Relaxed structures: amorphous Al0.5Zn0.5O0.91N0.23 on GaN

The learned potential PET-MAD made the insulator by melting and quenching. DFT then relaxed each cell, the stacks only partly.

A periodic stack with two interfaces, and hydrogen caps where the channel is cut (Al33Ga120H18N137O66Zn33), relaxed in r2SCAN:
407
Lattice="9.5674 5.5237 0 -9.5674 5.5237 0 0 0 47.7716" pbc="T T T"
Ga 3.173 5.516 0.032
Ga 4.796 2.779 0.127
Ga -1.65 8.262 0.063
Ga 1.609 8.3 0.084
Ga 4.792 8.275 0.071
N -0.013 1.791 0.621
N -4.752 4.601 0.593
N -1.613 4.579 0.629
N 7.93 4.591 0.63
N -6.37 7.358 0.643
N -0.007 7.356 0.601
N -7.94 4.605 0.652
N 1.587 4.587 0.664
N 4.784 4.628 0.669
N -3.211 7.306 0.665
N 3.186 7.362 0.672
N 6.369 7.36 0.678
Ga -3.183 1.839 2.604
Ga -0.004 1.836 2.566
Ga 3.182 1.84 2.59
Ga -7.97 4.613 2.595
Ga -4.776 4.61 2.572
Ga -1.601 4.597 2.577
Ga 1.593 4.598 2.596
Ga 4.788 4.615 2.609
Ga 7.966 4.61 2.581
Ga -3.192 7.349 2.613
Ga 0 7.36 2.587
Ga 3.191 7.363 2.617
N 0 0 3.237
N -4.784 2.762 3.237
N -1.595 2.762 3.237
N 1.595 2.762 3.237
N 4.784 2.762 3.237
N -6.378 5.524 3.237
N -3.189 5.524 3.237
N 0 5.524 3.237
N 3.189 5.524 3.237
N 6.378 5.524 3.237
N -1.595 8.286 3.237
N 1.595 8.286 3.237
Ga 0 0 5.194
Ga -4.784 2.762 5.194
Ga -1.595 2.762 5.194
Ga 1.595 2.762 5.194
Ga 4.784 2.762 5.194
Ga -6.378 5.524 5.194
Ga -3.189 5.524 5.194
Ga 0 5.524 5.194
Ga 3.189 5.524 5.194
Ga 6.378 5.524 5.194
Ga -1.595 8.286 5.194
Ga 1.595 8.286 5.194
N -3.189 1.841 5.835
N 0 1.841 5.835
N 3.189 1.841 5.835
N -7.973 4.603 5.835
N -4.784 4.603 5.835
N -1.595 4.603 5.835
N 1.595 4.603 5.835
N 4.784 4.603 5.835
N 7.973 4.603 5.835
N -3.189 7.365 5.835
N 0 7.365 5.835
N 3.189 7.365 5.835
Ga -3.189 1.841 7.791
Ga 0 1.841 7.791
Ga 3.189 1.841 7.791
Ga -7.973 4.603 7.791
Ga -4.784 4.603 7.791
Ga -1.595 4.603 7.791
Ga 1.595 4.603 7.791
Ga 4.784 4.603 7.791
Ga 7.973 4.603 7.791
Ga -3.189 7.365 7.791
Ga 0 7.365 7.791
Ga 3.189 7.365 7.791
N 0 0 8.432
N -4.784 2.762 8.432
N -1.595 2.762 8.432
N 1.595 2.762 8.432
N 4.784 2.762 8.432
N -6.378 5.524 8.432
N -3.189 5.524 8.432
N 0 5.524 8.432
N 3.189 5.524 8.432
N 6.378 5.524 8.432
N -1.595 8.286 8.432
N 1.595 8.286 8.432
Ga 0 0 10.389
Ga -4.784 2.762 10.389
Ga -1.595 2.762 10.389
Ga 1.595 2.762 10.389
Ga 4.784 2.762 10.389
Ga -6.378 5.524 10.389
Ga -3.189 5.524 10.389
Ga 0 5.524 10.389
Ga 3.189 5.524 10.389
Ga 6.378 5.524 10.389
Ga -1.595 8.286 10.389
Ga 1.595 8.286 10.389
N -3.189 1.841 11.029
N 0 1.841 11.029
N 3.189 1.841 11.029
N -7.973 4.603 11.029
N -4.784 4.603 11.029
N -1.595 4.603 11.029
N 1.595 4.603 11.029
N 4.784 4.603 11.029
N 7.973 4.603 11.029
N -3.189 7.365 11.029
N 0 7.365 11.029
N 3.189 7.365 11.029
H -3.189 1.841 12.049
H 0 1.841 12.049
H 3.189 1.841 12.049
H -7.973 4.603 12.049
H -1.595 4.603 12.049
H 4.784 4.603 12.049
H -3.189 7.365 12.049
H 0 7.365 12.049
H 3.189 7.365 12.049
H -3.189 1.841 16.009
H 0 1.841 16.009
H 3.189 1.841 16.009
H -7.973 4.603 16.009
H -1.595 4.603 16.009
H 4.784 4.603 16.009
H -3.189 7.365 16.009
H 0 7.365 16.009
H 3.189 7.365 16.009
N -3.189 1.841 17.029
N 0 1.841 17.029
N 3.189 1.841 17.029
N -7.973 4.603 17.029
N -4.784 4.603 17.029
N -1.595 4.603 17.029
N 1.595 4.603 17.029
N 4.784 4.603 17.029
N 7.973 4.603 17.029
N -3.189 7.365 17.029
N 0 7.365 17.029
N 3.189 7.365 17.029
Ga 0 0 17.669
Ga -4.784 2.762 17.669
Ga -1.595 2.762 17.669
Ga 1.595 2.762 17.669
Ga 4.784 2.762 17.669
Ga -6.378 5.524 17.669
Ga -3.189 5.524 17.669
Ga 0 5.524 17.669
Ga 3.189 5.524 17.669
Ga 6.378 5.524 17.669
Ga -1.595 8.286 17.669
Ga 1.595 8.286 17.669
N 0 0 19.626
N -4.784 2.762 19.626
N -1.595 2.762 19.626
N 1.595 2.762 19.626
N 4.784 2.762 19.626
N -6.378 5.524 19.626
N -3.189 5.524 19.626
N 0 5.524 19.626
N 3.189 5.524 19.626
N 6.378 5.524 19.626
N -1.595 8.286 19.626
N 1.595 8.286 19.626
Ga -3.189 1.841 20.266
Ga 0 1.841 20.266
Ga 3.189 1.841 20.266
Ga -7.973 4.603 20.266
Ga -4.784 4.603 20.266
Ga -1.595 4.603 20.266
Ga 1.595 4.603 20.266
Ga 4.784 4.603 20.266
Ga 7.973 4.603 20.266
Ga -3.189 7.365 20.266
Ga 0 7.365 20.266
Ga 3.189 7.365 20.266
N -3.189 1.841 22.223
N 0 1.841 22.223
N 3.189 1.841 22.223
N -7.973 4.603 22.223
N -4.784 4.603 22.223
N -1.595 4.603 22.223
N 1.595 4.603 22.223
N 4.784 4.603 22.223
N 7.973 4.603 22.223
N -3.189 7.365 22.223
N 0 7.365 22.223
N 3.189 7.365 22.223
Ga 0 0 22.863
Ga -4.784 2.762 22.863
Ga -1.595 2.762 22.863
Ga 1.595 2.762 22.863
Ga 4.784 2.762 22.863
Ga -6.378 5.524 22.863
Ga -3.189 5.524 22.863
Ga 0 5.524 22.863
Ga 3.189 5.524 22.863
Ga 6.378 5.524 22.863
Ga -1.595 8.286 22.863
Ga 1.595 8.286 22.863
N 0 0 24.82
N -4.784 2.762 24.82
N -1.595 2.762 24.82
N 1.595 2.762 24.82
N 4.784 2.762 24.82
N -6.378 5.524 24.82
N -3.189 5.524 24.82
N 0 5.524 24.82
N 3.189 5.524 24.82
N 6.378 5.524 24.82
N -1.595 8.286 24.82
N 1.595 8.286 24.82
Ga -1.59 4.602 25.448
Ga -3.178 1.835 25.46
Ga -0.001 1.849 25.466
Ga 3.19 1.853 25.461
Ga -7.977 4.605 25.468
Ga -4.785 4.606 25.473
Ga 1.599 4.601 25.453
Ga 4.782 4.602 25.476
Ga -3.189 7.375 25.474
Ga 0.006 7.382 25.49
Ga 3.179 7.359 25.461
Ga -1.596 10.123 25.477
N -3.151 1.836 27.418
N -0.02 1.882 27.414
N 3.177 1.875 27.391
N -7.976 4.632 27.424
N -1.573 4.617 27.392
N 1.603 4.612 27.375
N 4.781 4.618 27.418
N 7.971 4.605 27.415
N -3.186 7.38 27.401
N 3.184 7.357 27.412
N -4.789 4.596 27.459
N 0.051 7.423 27.461
Ga -1.601 2.804 28.048
Ga -3.166 5.548 28.017
Ga -6.378 5.575 28.006
Ga 0.023 5.555 27.987
Ga 4.798 8.239 28
Ga -0.035 0.039 28.06
Ga 1.582 2.793 28.063
Ga 4.79 2.773 28.109
Ga 3.186 5.517 28.074
Ga 6.377 5.501 28.054
Ga -1.599 8.291 28.145
Ga 1.676 8.337 28.095
O -2.909 5.507 29.815
O 0.267 5.573 29.816
O 4.825 7.806 29.782
O 3.058 5.338 29.915
O 6.351 5.354 29.932
O -6.647 5.814 29.874
N -0.002 0.182 29.962
N 1.495 2.839 30.01
N -4.899 8.201 29.984
N -1.617 8.261 30.025
O 2.166 8.786 30.018
O -1.626 2.828 30.057
Al 3.112 1.948 30.542
Al -8.016 4.874 30.512
Al -0.045 1.95 30.61
Al 1.567 4.638 30.567
Zn -0.254 7.159 30.708
Zn -3.264 7.339 30.659
Zn -1.504 10.064 30.688
Zn 4.672 4.501 30.771
Al -2.706 4.196 30.941
Zn 6.221 6.994 30.874
Al 3.801 8.547 31.004
O -4.401 4.062 31.57
O -8.034 4.887 32.298
O 1.275 4.886 32.256
O -6.5 7.29 32.288
O 0.124 1.76 32.411
O -1.919 4.744 32.39
O 3.466 7.631 32.43
O 0.186 7.716 32.525
O -2.77 1.817 32.602
O 4.462 4.504 32.663
O -3.428 7.011 32.709
O -1.214 10.333 32.662
Zn 2.002 6.554 32.985
Al 1.703 1.039 33.069
Al 0.235 9.39 33.072
Al -1.351 0.995 33.215
Zn -4.901 8.157 33.169
Zn -0.263 4.675 33.315
Zn -3.775 5.05 33.289
Zn -1.634 6.966 33.302
Zn 4.984 7.882 33.709
Al 4.145 4.997 34.337
O -0.746 6.024 34.636
N -4.63 4.095 34.744
O 2.559 5.726 34.659
O 5.362 6.204 34.739
O 0.503 9.465 34.781
N -7.609 6.423 34.88
N -1.051 1.003 35.035
O 4.435 3.322 35.061
Zn -6.044 5.273 35.229
Al -9.119 5.543 35.592
Al 6.819 6.075 35.715
Zn 2.827 2.433 35.809
Zn 1.085 5.35 35.81
Zn -0.985 2.581 36.241
Zn -3.884 3.493 36.407
Zn -1.551 5.752 36.504
Zn -3.574 8.493 36.466
Zn 0.792 8.563 36.476
N -0.317 4.255 36.695
N 6.858 4.617 36.765
O -2.893 1.91 36.905
O -3.208 6.651 36.924
O 2.408 3.927 36.996
O 0.362 6.914 37.121
O -6.029 6.42 37.153
N 0.731 10.329 37.401
Zn -7.785 6.409 37.904
Zn -1.138 9.99 37.857
Al -4.518 6.075 38.049
O -4.148 4.332 38.051
Zn 5.981 5.95 38.136
Al 0.834 3.888 38.158
Al 3.657 4.116 38.304
O 0.362 2.137 38.374
O 5.107 3.085 38.538
O 4.124 5.797 38.501
Al 0.057 7.06 38.892
O -1.43 8.08 39.048
O 2.349 3.53 39.343
O 0.051 5.295 39.296
O 7.251 5.056 39.484
O 1.514 7.9 39.521
Al -2.982 8.842 39.492
Zn 1.421 9.772 39.516
O -4.829 6.003 39.834
Zn -3.93 4.01 39.918
Zn 3.255 6.908 39.881
Zn 0.574 1.815 40.245
N -7.875 5.77 40.761
O 4.545 8.119 40.808
O -2.189 4.017 40.94
Al -0.664 4.997 40.924
Al 2.48 3.782 41.048
O 3.085 5.391 41.131
Al -5.998 6.15 41.115
O 0.63 3.592 41.236
Al 7.4 5.135 41.249
O 6.256 3.625 41.265
O -2.022 1.247 41.74
O 3.613 2.426 41.673
O -0.752 6.601 41.652
O -0.714 9.827 41.961
Al -2.239 2.877 42.315
O -5.376 4.825 42.299
Al -8.819 5.406 42.371
Al -5.184 3.035 42.479
Al -1.065 8.069 42.542
Al -4.37 8.443 42.639
Zn 3.291 5.679 42.943
Zn 0.552 3.205 43.146
O 0.326 1.343 43.265
O -3.648 2.665 43.449
O -1.279 3.953 43.431
O -2.661 7.98 43.446
O 4.738 4.397 43.559
O 1.807 4.559 43.58
O -7.727 4.68 43.558
O 3.351 7.545 43.563
O -4.886 7.129 43.973
O 0.009 8.307 43.961
Zn -5.881 5.331 44.06
Al 0.99 9.498 44.873
Al -3.34 7.342 45.011
Al -3.314 1.979 45.141
Al -1.547 4.413 45.128
Zn 0.033 1.574 45.227
Zn 3.21 2.024 45.242
Zn -0.319 7.021 45.224
Al 1.629 4.572 45.3
Al 4.772 4.66 45.278
Al 3.234 7.362 45.304
Zn 7.791 4.589 45.39
O -2.895 5.642 45.711
N 6.231 5.681 45.748
N -1.765 2.716 45.832
N 1.587 2.799 45.847
N -0.021 5.297 45.842
N -0.004 10.704 45.842
N 3.177 5.551 45.858
O -6.209 5.657 45.911
O 1.838 8.288 45.945
O 5.012 2.995 46.025
O -1.893 8.144 45.974
O 4.731 8.072 45.963
Ga -1.607 2.718 47.721
Ga 1.579 2.728 47.739
Ga -6.353 5.518 47.72
Ga -3.164 5.502 47.679
Ga 6.354 5.567 47.721
Ga 0.009 10.979 47.716
Ga -0.012 5.467 47.76

A periodic stack with two interfaces, and hydrogen caps where the channel is cut (Al33Ga120H18N137O66Zn33), relaxed in r2SCAN:
407
Lattice="9.5674 5.5237 0 -9.5674 5.5237 0 0 0 48.6572" pbc="T T T"
Ga -1.628 2.76 0.008
Ga 1.583 2.758 0.036
Ga -3.22 5.549 0.045
Ga -0.003 5.545 0.05
Ga 4.778 8.252 0.017
Ga 4.762 2.818 0.054
Ga 3.161 5.562 0.097
N -0.008 1.822 0.607
N -7.986 4.612 0.566
N -4.783 4.572 0.645
N 7.954 4.61 0.627
N -6.382 7.356 0.628
N -3.224 7.392 0.642
N -0.005 7.388 0.649
N 3.153 7.403 0.648
N -1.61 4.618 0.65
N 1.577 4.599 0.667
N 4.762 4.654 0.694
N 6.363 7.348 0.664
Ga -0.003 1.833 2.579
Ga -4.784 4.596 2.594
Ga -1.596 4.604 2.596
Ga 1.59 4.603 2.613
Ga 4.788 4.615 2.617
Ga 7.97 4.605 2.572
Ga -6.377 7.361 2.588
Ga -3.189 7.373 2.593
Ga 0.002 7.375 2.582
Ga 3.18 7.378 2.594
Ga 6.375 7.359 2.595
Ga 1.589 10.124 2.551
N 0 0 3.237
N -4.784 2.762 3.237
N -1.595 2.762 3.237
N 1.595 2.762 3.237
N 4.784 2.762 3.237
N -6.378 5.524 3.237
N -3.189 5.524 3.237
N 0 5.524 3.237
N 3.189 5.524 3.237
N 6.378 5.524 3.237
N -1.595 8.286 3.237
N 1.595 8.286 3.237
Ga 0 0 5.194
Ga -4.784 2.762 5.194
Ga -1.595 2.762 5.194
Ga 1.595 2.762 5.194
Ga 4.784 2.762 5.194
Ga -6.378 5.524 5.194
Ga -3.189 5.524 5.194
Ga 0 5.524 5.194
Ga 3.189 5.524 5.194
Ga 6.378 5.524 5.194
Ga -1.595 8.286 5.194
Ga 1.595 8.286 5.194
N -3.189 1.841 5.835
N 0 1.841 5.835
N 3.189 1.841 5.835
N -7.973 4.603 5.835
N -4.784 4.603 5.835
N -1.595 4.603 5.835
N 1.595 4.603 5.835
N 4.784 4.603 5.835
N 7.973 4.603 5.835
N -3.189 7.365 5.835
N 0 7.365 5.835
N 3.189 7.365 5.835
Ga -3.189 1.841 7.792
Ga 0 1.841 7.792
Ga 3.189 1.841 7.792
Ga -7.973 4.603 7.792
Ga -4.784 4.603 7.792
Ga -1.595 4.603 7.792
Ga 1.595 4.603 7.792
Ga 4.784 4.603 7.792
Ga 7.973 4.603 7.792
Ga -3.189 7.365 7.792
Ga 0 7.365 7.792
Ga 3.189 7.365 7.792
N 0 0 8.432
N -4.784 2.762 8.432
N -1.595 2.762 8.432
N 1.595 2.762 8.432
N 4.784 2.762 8.432
N -6.378 5.524 8.432
N -3.189 5.524 8.432
N 0 5.524 8.432
N 3.189 5.524 8.432
N 6.378 5.524 8.432
N -1.595 8.286 8.432
N 1.595 8.286 8.432
Ga 0 0 10.389
Ga -4.784 2.762 10.389
Ga -1.595 2.762 10.389
Ga 1.595 2.762 10.389
Ga 4.784 2.762 10.389
Ga -6.378 5.524 10.389
Ga -3.189 5.524 10.389
Ga 0 5.524 10.389
Ga 3.189 5.524 10.389
Ga 6.378 5.524 10.389
Ga -1.595 8.286 10.389
Ga 1.595 8.286 10.389
N -3.189 1.841 11.029
N 0 1.841 11.029
N 3.189 1.841 11.029
N -7.973 4.603 11.029
N -4.784 4.603 11.029
N -1.595 4.603 11.029
N 1.595 4.603 11.029
N 4.784 4.603 11.029
N 7.973 4.603 11.029
N -3.189 7.365 11.029
N 0 7.365 11.029
N 3.189 7.365 11.029
H -3.189 1.841 12.049
H 0 1.841 12.049
H 3.189 1.841 12.049
H -7.973 4.603 12.049
H -1.595 4.603 12.049
H 4.784 4.603 12.049
H -3.189 7.365 12.049
H 0 7.365 12.049
H 3.189 7.365 12.049
H -3.189 1.841 16.009
H 0 1.841 16.009
H 3.189 1.841 16.009
H -7.973 4.603 16.009
H -1.595 4.603 16.009
H 4.784 4.603 16.009
H -3.189 7.365 16.009
H 0 7.365 16.009
H 3.189 7.365 16.009
N -3.189 1.841 17.029
N 0 1.841 17.029
N 3.189 1.841 17.029
N -7.973 4.603 17.029
N -4.784 4.603 17.029
N -1.595 4.603 17.029
N 1.595 4.603 17.029
N 4.784 4.603 17.029
N 7.973 4.603 17.029
N -3.189 7.365 17.029
N 0 7.365 17.029
N 3.189 7.365 17.029
Ga 0 0 17.669
Ga -4.784 2.762 17.669
Ga -1.595 2.762 17.669
Ga 1.595 2.762 17.669
Ga 4.784 2.762 17.669
Ga -6.378 5.524 17.669
Ga -3.189 5.524 17.669
Ga 0 5.524 17.669
Ga 3.189 5.524 17.669
Ga 6.378 5.524 17.669
Ga -1.595 8.286 17.669
Ga 1.595 8.286 17.669
N 0 0 19.626
N -4.784 2.762 19.626
N -1.595 2.762 19.626
N 1.595 2.762 19.626
N 4.784 2.762 19.626
N -6.378 5.524 19.626
N -3.189 5.524 19.626
N 0 5.524 19.626
N 3.189 5.524 19.626
N 6.378 5.524 19.626
N -1.595 8.286 19.626
N 1.595 8.286 19.626
Ga -3.189 1.841 20.266
Ga 0 1.841 20.266
Ga 3.189 1.841 20.266
Ga -7.973 4.603 20.266
Ga -4.784 4.603 20.266
Ga -1.595 4.603 20.266
Ga 1.595 4.603 20.266
Ga 4.784 4.603 20.266
Ga 7.973 4.603 20.266
Ga -3.189 7.365 20.266
Ga 0 7.365 20.266
Ga 3.189 7.365 20.266
N -3.189 1.841 22.223
N 0 1.841 22.223
N 3.189 1.841 22.223
N -7.973 4.603 22.223
N -4.784 4.603 22.223
N -1.595 4.603 22.223
N 1.595 4.603 22.223
N 4.784 4.603 22.223
N 7.973 4.603 22.223
N -3.189 7.365 22.223
N 0 7.365 22.223
N 3.189 7.365 22.223
Ga 0 0 22.863
Ga -4.784 2.762 22.863
Ga -1.595 2.762 22.863
Ga 1.595 2.762 22.863
Ga 4.784 2.762 22.863
Ga -6.378 5.524 22.863
Ga -3.189 5.524 22.863
Ga 0 5.524 22.863
Ga 3.189 5.524 22.863
Ga 6.378 5.524 22.863
Ga -1.595 8.286 22.863
Ga 1.595 8.286 22.863
N 0 0 24.82
N -4.784 2.762 24.82
N -1.595 2.762 24.82
N 1.595 2.762 24.82
N 4.784 2.762 24.82
N -6.378 5.524 24.82
N -3.189 5.524 24.82
N 0 5.524 24.82
N 3.189 5.524 24.82
N 6.378 5.524 24.82
N -1.595 8.286 24.82
N 1.595 8.286 24.82
Ga -1.597 4.61 25.433
Ga -3.187 1.839 25.472
Ga 0.013 1.836 25.467
Ga -4.795 4.61 25.453
Ga 1.604 4.601 25.466
Ga 4.783 4.599 25.463
Ga -6.374 7.364 25.493
Ga -3.199 7.369 25.463
Ga 0.013 7.364 25.464
Ga 3.187 7.366 25.471
Ga -1.592 10.126 25.456
Ga 1.599 10.123 25.502
N 0.036 1.818 27.425
N -4.813 4.626 27.381
N -1.606 4.62 27.372
N 1.627 4.6 27.403
N 4.813 4.591 27.391
N 0.043 7.341 27.413
N -6.363 7.365 27.449
N -3.203 7.362 27.416
N 3.219 7.379 27.409
N -1.58 10.099 27.403
N -3.15 1.838 27.462
N 1.591 10.113 27.483
Ga -4.761 2.795 28.006
Ga -1.538 2.795 27.985
Ga -3.215 5.518 27.985
Ga 0.013 5.491 27.994
Ga 6.4 5.49 28.038
Ga -1.574 8.239 27.994
Ga 1.629 2.774 28.087
Ga 4.79 2.77 28.11
Ga 3.239 5.527 28.078
Ga 1.625 8.256 28.129
Ga -0.016 11.023 28.068
Ga -6.392 5.542 28.162
O -1.174 2.967 29.815
O -1.531 8.078 29.816
O 1.635 2.843 29.939
O -4.687 3.106 29.853
O 0.013 5.298 29.851
O 6.414 5.254 29.901
O -3.332 5.416 29.856
N 3.422 5.625 29.95
O 4.687 2.964 29.97
O 1.751 8.158 30.005
O -0.205 10.881 29.975
N -6.381 5.563 30.094
Al 4.844 4.639 30.566
Al -4.837 4.736 30.582
Zn 1.614 6.115 30.554
Zn -7.999 4.644 30.738
Zn 3.669 7.414 30.686
Zn -1.194 1.262 30.789
Zn 3.176 1.894 30.841
Al 0.342 3.681 30.798
Zn -1.826 6.546 30.765
Zn -1.715 9.688 30.754
Zn -2.382 3.89 31.052
O -2.571 2.063 31.972
O -0.085 2.44 32.146
O 1.145 4.815 32.139
N -1.728 5.396 32.24
O -4.336 4.369 32.261
O 5.078 4.823 32.306
O 1.086 9.919 32.606
N 3.532 7.232 32.702
Zn 5.286 7.812 32.702
O -1.833 9.365 32.687
O 3.169 2.184 32.798
Zn 2.168 8.413 32.895
Al -0.126 5.767 33.019
O 0.327 7.446 33.126
Zn 3.305 5.368 33.15
Al -1.451 2.096 33.436
Zn 1.472 2.809 33.381
Al -3.078 4.949 33.401
Al -0.249 9.087 33.428
Al 6.368 4.656 33.524
Zn -4.883 7.621 33.916
O 7.34 6.082 34.102
O -2.32 3.512 34.209
O -3.71 6.151 34.517
O -0.112 2.342 34.724
O 5.431 3.709 34.698
O 2.562 4.519 34.721
O -0.179 5.257 34.699
O -0.088 9.457 35.163
Al -1.021 3.855 35.528
Al 1.25 5.101 35.723
Zn 8.257 5.575 35.748
Zn 4.052 4.121 36.039
Al -3.105 6.16 36.213
Zn 1.299 2.013 36.275
Zn 1.244 10.108 36.378
O -2.144 7.591 36.498
Zn -0.166 7.613 36.546
O -2.173 4.68 36.576
O 0.46 3.845 36.686
O 1.481 6.515 36.709
O 6.836 5.05 36.929
O 0.052 0.645 37.067
N 3.008 2.412 37.209
O -4.313 5.936 37.413
N -6.957 4.644 37.626
Al -2.263 8.977 37.633
O 5.192 7.926 37.71
N 4.156 5.171 37.838
Al 5.833 6.219 37.944
O -0.504 8.91 37.968
Zn -3.277 4.163 38.1
Al -5.893 6.173 38.147
Al 2.553 6.129 38.165
Al 3.764 8.841 38.316
Zn 1.369 3.221 38.45
Al 4.296 3.334 38.463
Al -0.456 0.619 38.813
O -3.502 8.9 38.91
Zn 1.226 9.208 38.904
O 2.583 7.691 38.951
O 1.662 4.99 39.184
N 7.273 6.443 39.245
O -0.027 2.277 39.36
O -5.169 4.482 39.465
O -5.691 7.451 39.508
O -2.627 3.868 39.915
O 0.235 10.474 40.009
Al -1.617 2.476 40.206
Zn 6.915 4.92 40.352
Al -4.118 4.234 40.864
Zn 1.456 5.172 40.928
Zn -4.487 7.376 40.954
O -1.825 9.03 41.555
Al -0.17 9.68 41.568
O -4.126 5.735 41.752
O -1.175 2.533 41.919
O 0.884 8.346 42.03
O -4.615 3.069 42.051
O 5.067 3.225 42.333
O 6.658 5.742 42.267
N 1.17 5.136 42.702
O 9.359 5.506 42.709
Al 6.559 4.073 42.769
Zn 0.478 3.334 42.87
Zn 0.174 6.786 42.939
O 2.333 2.135 42.987
Al -1.626 1.248 43.061
Zn 2.384 8.689 43.237
Zn -5.235 5.416 43.31
Al 1.26 0.769 43.433
Al 3.953 2.626 43.638
Zn 2.882 5.559 43.618
Al -4.479 2.627 43.715
N -7.163 4.978 43.934
O -0.049 1.869 44.185
N 3.451 7.316 44.224
O -2.973 1.785 44.324
O -0.798 7.021 44.523
O 6.856 4.034 44.563
N 3.778 4.173 44.649
N -4.576 6.932 44.618
O -4.388 4.111 44.699
Zn -2.699 7.354 45.058
Al 5.364 4.278 45.663
Zn -7.58 4.394 45.748
Al -4.706 5.486 45.778
Zn -0.051 1.995 46.097
Al 3.181 7.229 46.059
Al -0.093 7.329 46.129
Al 6.407 7.297 46.105
Al -1.619 10.05 46.136
Al 2.937 3.879 46.246
Zn -1.66 4.584 46.325
O 9.423 5.466 46.645
N 1.6 8.131 46.588
N 6.427 5.489 46.673
N -1.538 8.334 46.725
N -1.735 2.734 46.773
O 1.605 2.888 46.81
O -6.158 5.332 46.81
O -3.263 5.571 46.841
O 4.764 7.786 46.822
O 4.518 3.271 46.933
O 2.977 5.584 46.871
O -0.164 5.69 46.856
Ga 1.566 8.29 48.537
Ga -6.356 5.51 48.627
Ga 6.346 5.519 48.614
Ga -1.62 8.278 48.605
Ga -0.028 11.026 48.596
